Relaxed surfaces of Mg2Sc2Rh7P6 (Pn-3m)

Miller indices refer to the conventional cell with roughly a = 7.9 Å. A slab's termination, or an adsorbate's site, needn't be the most stable one. Unless it was free, the lattice is the bulk crystal's, which may come from another functional.

A (111) slab (8 Mg, 24 P, 28 Rh and 8 Sc atoms), relaxed in RPBE with the first 34 atoms held:
68
Lattice="11.2981 0 0 5.6491 9.7845 0 0 0 23.2976" pbc="T T F"
P 1.811 1.046 9.756
P 9.487 1.046 9.756
P 5.649 7.693 9.756
Rh 4.237 0.815 10.082
Rh 7.061 0.815 10.082
Rh 2.825 3.261 10.082
Sc 5.649 3.261 10.082
Rh 8.474 3.261 10.082
Sc 11.298 3.261 10.082
Rh 4.237 5.708 10.082
Rh 7.061 5.708 10.082
Sc 8.474 8.154 10.082
Sc 14.123 8.154 10.082
P 9.487 5.477 10.408
P 13.109 5.477 10.408
P 11.298 8.614 10.408
Rh 0 0 11.235
P 5.649 1.17 12.062
P 3.838 4.307 12.062
P 7.46 4.307 12.062
Mg 2.825 1.631 12.388
Mg 8.474 1.631 12.388
Rh 9.886 4.077 12.388
Rh 12.71 4.077 12.388
Mg 5.649 6.523 12.388
Rh 8.474 6.523 12.388
Mg 11.298 6.523 12.388
Rh 14.123 6.523 12.388
Rh 9.886 8.969 12.388
Rh 12.71 8.969 12.388
P 11.298 2.092 12.714
P 7.46 8.739 12.714
P 15.136 8.739 12.714
Rh 5.649 3.261 13.541
Mg 0 0 7.506
P 11.298 4.321 7.504
P 9.391 7.624 7.504
P 13.205 7.624 7.504
Mg 8.593 4.961 7.816
Mg 14.003 4.961 7.816
Mg 11.298 9.647 7.816
Rh 9.884 2.488 7.86
Rh 12.712 2.488 7.86
Rh 7.097 7.316 7.86
Rh 15.499 7.316 7.86
Rh 8.511 9.765 7.86
Rh 14.085 9.765 7.86
P 3.781 2.183 8.02
P 7.517 2.183 8.02
P 5.649 5.418 8.02
Rh 11.298 6.523 9.052
P 11.298 4.36 14.492
P 9.425 7.604 14.492
P 13.171 7.604 14.492
Sc 0 0 14.617
Rh 2.817 0.031 14.613
Rh 8.481 0.031 14.613
Sc 5.649 0.137 14.618
Rh 1.435 2.424 14.613
Rh 9.863 2.424 14.613
Sc 2.943 4.824 14.618
Sc 8.355 4.824 14.618
Rh 4.268 7.33 14.613
Rh 7.03 7.33 14.613
P 3.733 2.155 15.03
P 7.565 2.155 15.03
P 5.649 5.474 15.03
Rh 11.298 6.523 15.209

A (111) slab (8 Mg, 24 P, 28 Rh and 8 Sc atoms), relaxed in RPBE with the first 35 atoms held:
68
Lattice="11.2981 0 0 5.6491 9.7845 0 0 0 23.2976" pbc="T T F"
Rh 11.298 6.523 6.839
P 3.733 2.155 7.017
P 7.565 2.155 7.017
P 5.649 5.474 7.017
Sc 0 0 7.43
Rh 2.817 0.031 7.434
Rh 8.481 0.031 7.434
Sc 5.649 0.137 7.43
Rh 1.435 2.424 7.434
Rh 9.863 2.424 7.434
Sc 2.943 4.824 7.43
Sc 8.355 4.824 7.43
Rh 4.268 7.33 7.434
Rh 7.03 7.33 7.434
P 11.298 4.36 7.556
P 9.425 7.604 7.556
P 13.171 7.604 7.556
Rh 5.649 3.261 8.506
P 11.298 2.092 9.334
P 7.46 8.739 9.334
P 15.136 8.739 9.334
Mg 2.825 1.631 9.659
Mg 8.474 1.631 9.659
Rh 9.886 4.077 9.659
Rh 12.71 4.077 9.659
Mg 5.649 6.523 9.659
Rh 8.474 6.523 9.659
Mg 11.298 6.523 9.659
Rh 14.123 6.523 9.659
Rh 9.886 8.969 9.659
Rh 12.71 8.969 9.659
P 5.649 1.17 9.985
P 3.838 4.307 9.985
P 7.46 4.307 9.985
Rh 0 0 10.812
P 9.496 5.483 11.577
P 13.1 5.483 11.577
P 11.298 8.604 11.577
Rh 4.235 0.828 11.937
Rh 7.063 0.828 11.937
Rh 2.835 3.254 11.937
Rh 8.463 3.254 11.937
Rh 4.248 5.703 11.937
Rh 7.05 5.703 11.937
Sc 11.298 3.233 11.988
Sc 8.449 8.168 11.988
Sc 14.147 8.168 11.988
P 1.842 1.064 12.344
P 9.456 1.064 12.344
P 5.649 7.657 12.344
Sc 5.649 3.261 12.608
Rh 11.298 6.523 12.96
P 3.752 2.166 14.059
P 7.546 2.166 14.059
P 5.649 5.452 14.059
Rh 9.879 2.51 14.222
Rh 12.717 2.51 14.222
Mg 8.609 4.971 14.188
Mg 13.987 4.971 14.188
Rh 7.113 7.301 14.222
Rh 15.483 7.301 14.222
Mg 11.298 9.628 14.188
Rh 8.532 9.758 14.222
Rh 14.064 9.758 14.222
P 11.298 4.337 14.538
P 9.405 7.616 14.538
P 13.191 7.616 14.538
Mg 0 0 14.568

A (111) slab with C added as an adsorbate (1 C, 8 Mg, 24 P, 28 Rh and 8 Sc atoms), relaxed in RPBE with the first 47 atoms held:
69
Lattice="11.2981 0 0 5.6491 9.7845 0 0 0 23.2976" pbc="T T F"
Mg 0 0 6.256
P 11.298 4.321 6.254
P 9.391 7.624 6.254
P 13.205 7.624 6.254
Rh 9.884 2.488 6.61
Rh 12.712 2.488 6.61
Mg 8.593 4.961 6.566
Mg 14.003 4.961 6.566
Rh 7.097 7.316 6.61
Rh 15.499 7.316 6.61
Mg 11.298 9.647 6.566
Rh 8.511 9.765 6.61
Rh 14.085 9.765 6.61
P 3.781 2.183 6.77
P 7.517 2.183 6.77
P 5.649 5.418 6.77
Rh 11.298 6.523 7.802
P 1.811 1.046 8.506
P 9.487 1.046 8.506
P 5.649 7.693 8.506
Rh 4.237 0.815 8.832
Rh 7.061 0.815 8.832
Rh 2.825 3.261 8.832
Sc 5.649 3.261 8.832
Rh 8.474 3.261 8.832
Sc 11.298 3.261 8.832
Rh 4.237 5.708 8.832
Rh 7.061 5.708 8.832
Sc 8.474 8.154 8.832
Sc 14.123 8.154 8.832
P 9.487 5.477 9.158
P 13.109 5.477 9.158
P 11.298 8.614 9.158
Rh 0 0 9.985
P 5.649 1.17 10.812
P 3.838 4.307 10.812
P 7.46 4.307 10.812
Mg 2.825 1.631 11.138
Mg 8.474 1.631 11.138
Rh 9.886 4.077 11.138
Rh 12.71 4.077 11.138
Mg 5.649 6.523 11.138
Rh 8.474 6.523 11.138
Mg 11.298 6.523 11.138
Rh 14.123 6.523 11.138
Rh 9.886 8.969 11.138
Rh 12.71 8.969 11.138
P 11.298 2.105 11.505
P 7.477 8.76 11.451
P 15.119 8.76 11.451
Rh 5.649 3.13 12.097
P 11.298 4.386 13.227
P 9.448 7.639 13.175
P 13.148 7.639 13.175
Sc 5.649 0.256 13.347
Rh 2.869 0.11 13.356
Rh 8.429 0.11 13.356
Rh 1.445 2.478 13.379
Rh 9.853 2.478 13.379
Sc 3.015 4.945 13.391
Sc 8.283 4.945 13.391
Rh 7.073 7.449 13.386
Rh 15.523 7.449 13.386
P 3.757 2.275 13.703
P 7.541 2.275 13.703
Sc 11.298 0.063 13.83
Rh 11.298 6.55 13.962
P 5.649 6.144 14.867
C 5.649 7.906 14.865

A (111) slab with C added as an adsorbate (1 C, 8 Mg, 24 P, 28 Rh and 8 Sc atoms), relaxed in RPBE with the first 47 atoms held:
69
Lattice="11.2981 0 0 5.6491 9.7845 0 0 0 23.2976" pbc="T T F"
Mg 0 0 6.256
P 11.298 4.321 6.254
P 9.391 7.624 6.254
P 13.205 7.624 6.254
Rh 9.884 2.488 6.61
Rh 12.712 2.488 6.61
Mg 8.593 4.961 6.566
Mg 14.003 4.961 6.566
Rh 7.097 7.316 6.61
Rh 15.499 7.316 6.61
Mg 11.298 9.647 6.566
Rh 8.511 9.765 6.61
Rh 14.085 9.765 6.61
P 3.781 2.183 6.77
P 7.517 2.183 6.77
P 5.649 5.418 6.77
Rh 11.298 6.523 7.802
P 1.811 1.046 8.506
P 9.487 1.046 8.506
P 5.649 7.693 8.506
Rh 4.237 0.815 8.832
Rh 7.061 0.815 8.832
Rh 2.825 3.261 8.832
Sc 5.649 3.261 8.832
Rh 8.474 3.261 8.832
Sc 11.298 3.261 8.832
Rh 4.237 5.708 8.832
Rh 7.061 5.708 8.832
Sc 8.474 8.154 8.832
Sc 14.123 8.154 8.832
P 9.487 5.477 9.158
P 13.109 5.477 9.158
P 11.298 8.614 9.158
Rh 0 0 9.985
P 5.649 1.17 10.812
P 3.838 4.307 10.812
P 7.46 4.307 10.812
Mg 2.825 1.631 11.138
Mg 8.474 1.631 11.138
Rh 9.886 4.077 11.138
Rh 12.71 4.077 11.138
Mg 5.649 6.523 11.138
Rh 8.474 6.523 11.138
Mg 11.298 6.523 11.138
Rh 14.123 6.523 11.138
Rh 9.886 8.969 11.138
Rh 12.71 8.969 11.138
P 11.298 2.124 11.417
P 15.103 8.718 11.419
P 7.493 8.726 11.483
Rh 5.593 3.298 12.181
P 11.311 4.32 13.204
C 9.049 6.595 13.237
P 13.193 7.573 13.239
Rh 1.423 2.444 13.346
Rh 4.263 7.314 13.345
Rh 6.995 7.306 13.349
Sc 5.657 9.764 13.314
Rh 2.775 0.143 13.367
Sc 5.721 0.478 13.391
Rh 9.891 2.403 13.365
Sc 8.147 4.647 13.399
Sc 2.854 4.877 13.414
P 9.818 8.148 13.361
Rh 14.152 9.767 13.378
P 3.725 2.276 13.78
P 5.586 5.458 13.754
P 7.679 2.077 13.942
Rh 11.301 6.482 13.896

A (111) slab (8 Mg, 24 P, 28 Rh and 8 Sc atoms), relaxed in RPBE with the first 47 atoms held:
68
Lattice="11.2981 0 0 5.6491 9.7845 0 0 0 23.2976" pbc="T T F"
Mg 0 0 6.256
P 11.298 4.321 6.254
P 9.391 7.624 6.254
P 13.205 7.624 6.254
Rh 9.884 2.488 6.61
Rh 12.712 2.488 6.61
Mg 8.593 4.961 6.566
Mg 14.003 4.961 6.566
Rh 7.097 7.316 6.61
Rh 15.499 7.316 6.61
Mg 11.298 9.647 6.566
Rh 8.511 9.765 6.61
Rh 14.085 9.765 6.61
P 3.781 2.183 6.77
P 7.517 2.183 6.77
P 5.649 5.418 6.77
Rh 11.298 6.523 7.802
P 1.811 1.046 8.506
P 9.487 1.046 8.506
P 5.649 7.693 8.506
Rh 4.237 0.815 8.832
Rh 7.061 0.815 8.832
Rh 2.825 3.261 8.832
Sc 5.649 3.261 8.832
Rh 8.474 3.261 8.832
Sc 11.298 3.261 8.832
Rh 4.237 5.708 8.832
Rh 7.061 5.708 8.832
Sc 8.474 8.154 8.832
Sc 14.123 8.154 8.832
P 9.487 5.477 9.158
P 13.109 5.477 9.158
P 11.298 8.614 9.158
Rh 0 0 9.985
P 5.649 1.17 10.812
P 3.838 4.307 10.812
P 7.46 4.307 10.812
Mg 2.825 1.631 11.138
Mg 8.474 1.631 11.138
Rh 9.886 4.077 11.138
Rh 12.71 4.077 11.138
Mg 5.649 6.523 11.138
Rh 8.474 6.523 11.138
Mg 11.298 6.523 11.138
Rh 14.123 6.523 11.138
Rh 9.886 8.969 11.138
Rh 12.71 8.969 11.138
P 11.298 2.133 11.433
P 7.496 8.718 11.434
P 15.1 8.718 11.434
Rh 5.649 3.262 12.194
Sc 0 -0.001 13.292
P 11.298 4.359 13.253
P 9.425 7.605 13.252
P 13.172 7.605 13.252
Rh 2.814 0.028 13.356
Rh 8.484 0.028 13.356
Sc 5.649 0.136 13.37
Rh 1.432 2.423 13.356
Rh 9.867 2.423 13.356
Sc 2.94 4.824 13.37
Sc 8.358 4.824 13.37
Rh 4.266 7.332 13.356
Rh 7.032 7.332 13.356
P 3.731 2.154 13.767
P 7.567 2.154 13.767
P 5.649 5.474 13.764
Rh 11.298 6.523 13.962

A (111) slab with CH3 added as an adsorbate (1 C, 3 H, 8 Mg, 24 P, 28 Rh and 8 Sc atoms), relaxed in RPBE with the first 35 atoms held:
72
Lattice="11.2981 0 0 5.6491 9.7845 0 0 0 23.2976" pbc="T T F"
Rh 11.298 6.523 6.839
P 3.733 2.155 7.017
P 7.565 2.155 7.017
P 5.649 5.474 7.017
Sc 0 0 7.43
Rh 2.817 0.031 7.434
Rh 8.481 0.031 7.434
Sc 5.649 0.137 7.43
Rh 1.435 2.424 7.434
Rh 9.863 2.424 7.434
Sc 2.943 4.824 7.43
Sc 8.355 4.824 7.43
Rh 4.268 7.33 7.434
Rh 7.03 7.33 7.434
P 11.298 4.36 7.556
P 9.425 7.604 7.556
P 13.171 7.604 7.556
Rh 5.649 3.261 8.506
P 11.298 2.092 9.334
P 7.46 8.739 9.334
P 15.136 8.739 9.334
Mg 2.825 1.631 9.659
Mg 8.474 1.631 9.659
Rh 9.886 4.077 9.659
Rh 12.71 4.077 9.659
Mg 5.649 6.523 9.659
Rh 8.474 6.523 9.659
Mg 11.298 6.523 9.659
Rh 14.123 6.523 9.659
Rh 9.886 8.969 9.659
Rh 12.71 8.969 9.659
P 5.649 1.17 9.985
P 3.838 4.307 9.985
P 7.46 4.307 9.985
Rh 0 0 10.812
P 9.498 5.484 11.586
P 13.099 5.484 11.583
P 11.298 8.601 11.586
Rh 4.23 0.831 11.924
Rh 7.068 0.83 11.929
Rh 8.464 3.248 11.929
Rh 2.841 3.254 11.939
Rh 4.251 5.697 11.939
Rh 7.045 5.705 11.924
Sc 11.304 3.199 11.976
Sc 8.463 8.16 12.03
Sc 14.181 8.18 11.976
P 1.85 1.052 12.334
P 9.464 1.059 12.34
P 5.663 7.655 12.335
Sc 5.65 3.261 12.618
Rh 11.313 6.515 13.033
P 3.767 2.136 14.066
P 7.552 2.163 14.063
P 5.682 5.454 14.066
Rh 9.89 2.505 14.218
Rh 12.73 2.487 14.219
Mg 8.558 4.93 14.156
Mg 14.014 4.955 14.187
Rh 15.509 7.3 14.219
Mg 11.308 9.692 14.155
Rh 14.074 9.751 14.218
Rh 7.152 7.295 14.258
Rh 8.556 9.727 14.258
P 11.316 4.319 14.528
P 13.215 7.609 14.528
Mg 5.671 9.772 14.584
P 9.472 7.577 14.697
C 9.997 7.274 16.487
H 10.083 6.198 16.691
H 10.973 7.739 16.691
H 9.235 7.715 17.142

A (111) slab with CH3 added as an adsorbate (1 C, 3 H, 8 Mg, 24 P, 28 Rh and 8 Sc atoms), relaxed in RPBE with the first 47 atoms held:
72
Lattice="11.2981 0 0 5.6491 9.7845 0 0 0 23.2976" pbc="T T F"
Mg 0 0 6.256
P 11.298 4.321 6.254
P 9.391 7.624 6.254
P 13.205 7.624 6.254
Rh 9.884 2.488 6.61
Rh 12.712 2.488 6.61
Mg 8.593 4.961 6.566
Mg 14.003 4.961 6.566
Rh 7.097 7.316 6.61
Rh 15.499 7.316 6.61
Mg 11.298 9.647 6.566
Rh 8.511 9.765 6.61
Rh 14.085 9.765 6.61
P 3.781 2.183 6.77
P 7.517 2.183 6.77
P 5.649 5.418 6.77
Rh 11.298 6.523 7.802
P 1.811 1.046 8.506
P 9.487 1.046 8.506
P 5.649 7.693 8.506
Rh 4.237 0.815 8.832
Rh 7.061 0.815 8.832
Rh 2.825 3.261 8.832
Sc 5.649 3.261 8.832
Rh 8.474 3.261 8.832
Sc 11.298 3.261 8.832
Rh 4.237 5.708 8.832
Rh 7.061 5.708 8.832
Sc 8.474 8.154 8.832
Sc 14.123 8.154 8.832
P 9.487 5.477 9.158
P 13.109 5.477 9.158
P 11.298 8.614 9.158
Rh 0 0 9.985
P 5.649 1.17 10.812
P 3.838 4.307 10.812
P 7.46 4.307 10.812
Mg 2.825 1.631 11.138
Mg 8.474 1.631 11.138
Rh 9.886 4.077 11.138
Rh 12.71 4.077 11.138
Mg 5.649 6.523 11.138
Rh 8.474 6.523 11.138
Mg 11.298 6.523 11.138
Rh 14.123 6.523 11.138
Rh 9.886 8.969 11.138
Rh 12.71 8.969 11.138
P 11.296 2.112 11.425
P 7.477 8.726 11.425
P 15.088 8.711 11.459
Rh 5.657 3.265 12.193
P 11.363 4.32 13.185
P 13.072 7.547 13.236
P 9.423 7.68 13.185
Rh 9.858 2.412 13.34
Rh 7.018 7.332 13.34
Sc 16.927 9.773 13.331
Rh 2.798 0.042 13.352
Rh 8.437 0.004 13.389
Sc 5.647 0.196 13.365
Rh 1.435 2.402 13.352
Sc 2.995 4.791 13.365
Rh 4.223 7.305 13.389
Sc 8.519 4.919 13.547
P 7.582 2.166 13.729
P 5.667 5.484 13.73
P 3.739 2.158 13.788
Rh 11.09 6.403 14.105
H 9.569 4.473 15.629
C 9.666 5.581 15.556
H 8.66 6.053 15.637
H 10.203 5.884 16.467

A (111) slab with CH3 added as an adsorbate (1 C, 3 H, 8 Mg, 24 P, 28 Rh and 8 Sc atoms), relaxed in RPBE with the first 47 atoms held:
72
Lattice="11.2981 0 0 5.6491 9.7845 0 0 0 23.2976" pbc="T T F"
Mg 0 0 6.256
P 11.298 4.321 6.254
P 9.391 7.624 6.254
P 13.205 7.624 6.254
Rh 9.884 2.488 6.61
Rh 12.712 2.488 6.61
Mg 8.593 4.961 6.566
Mg 14.003 4.961 6.566
Rh 7.097 7.316 6.61
Rh 15.499 7.316 6.61
Mg 11.298 9.647 6.566
Rh 8.511 9.765 6.61
Rh 14.085 9.765 6.61
P 3.781 2.183 6.77
P 7.517 2.183 6.77
P 5.649 5.418 6.77
Rh 11.298 6.523 7.802
P 1.811 1.046 8.506
P 9.487 1.046 8.506
P 5.649 7.693 8.506
Rh 4.237 0.815 8.832
Rh 7.061 0.815 8.832
Rh 2.825 3.261 8.832
Sc 5.649 3.261 8.832
Rh 8.474 3.261 8.832
Sc 11.298 3.261 8.832
Rh 4.237 5.708 8.832
Rh 7.061 5.708 8.832
Sc 8.474 8.154 8.832
Sc 14.123 8.154 8.832
P 9.487 5.477 9.158
P 13.109 5.477 9.158
P 11.298 8.614 9.158
Rh 0 0 9.985
P 5.649 1.17 10.812
P 3.838 4.307 10.812
P 7.46 4.307 10.812
Mg 2.825 1.631 11.138
Mg 8.474 1.631 11.138
Rh 9.886 4.077 11.138
Rh 12.71 4.077 11.138
Mg 5.649 6.523 11.138
Rh 8.474 6.523 11.138
Mg 11.298 6.523 11.138
Rh 14.123 6.523 11.138
Rh 9.886 8.969 11.138
Rh 12.71 8.969 11.138
P 11.319 2.135 11.435
P 7.508 8.735 11.433
P 15.107 8.722 11.438
Rh 5.696 3.287 12.277
Sc 0.03 0.019 13.291
Sc 5.645 0.095 13.33
P 11.312 4.358 13.26
Sc 2.903 4.844 13.331
P 9.429 7.618 13.259
P 13.182 7.611 13.263
Rh 8.487 0.037 13.356
Rh 2.83 0.05 13.39
Rh 1.459 2.428 13.392
Rh 9.879 2.43 13.351
Sc 8.388 4.843 13.377
Rh 4.275 7.333 13.356
Rh 7.043 7.342 13.35
P 7.588 2.168 13.757
P 5.671 5.488 13.757
P 3.788 2.186 13.943
Rh 11.297 6.523 13.967
C 4.245 2.435 15.77
H 5.148 1.869 16.039
H 4.441 3.494 15.99
H 3.404 2.081 16.378
